Relaxed structures from a DFT study of the gas-phase oxidative addition Ru(Me-amd)2(CO) + SiH4 → RuH(Me-amd)2(SiH3)(CO); Me-amd: N,N'-dimethylacetamidinate

They can include metastable forms and fragments. Learned potentials proposed many of the starting structures.

A free molecule (9 C, 22 H, 4 N, 1 O, 1 Ru and 1 Si atoms, singlet), relaxed in ωB97X-D3(BJ):
38
pbc="F F F"
Ru 0.134 0.924 -0.658
C 1.21 -0.586 2.116
H 0.906 -0.693 3.17
H 2.204 -0.112 2.101
H 1.322 -1.6 1.689
N 0.291 0.206 1.344
C -0.991 0.371 1.574
C -1.787 -0.176 2.725
H -1.141 -0.597 3.505
H -2.464 -0.97 2.369
H -2.406 0.617 3.17
N -1.534 1.095 0.588
C -2.949 1.201 0.338
H -3.36 0.293 -0.143
H -3.128 2.049 -0.339
H -3.52 1.389 1.263
C -1.113 -2.131 -0.702
H -0.941 -2.393 0.361
H -2.152 -1.779 -0.79
H -1.031 -3.06 -1.293
N -0.222 -1.104 -1.17
C 1.062 -1.312 -1.444
C 1.671 -2.677 -1.624
H 1.742 -3.185 -0.649
H 1.039 -3.294 -2.278
H 2.677 -2.623 -2.057
N 1.709 -0.162 -1.479
C 3.112 0.052 -1.71
H 3.252 0.969 -2.304
H 3.665 0.184 -0.763
H 3.579 -0.778 -2.265
C -0.405 1.581 -2.304
O -0.764 1.975 -3.321
H 1.179 2.123 -0.38
Si -0.122 3.16 0.192
H -1.456 3.621 -0.279
H 0.781 4.281 -0.23
H -0.048 3.143 1.675
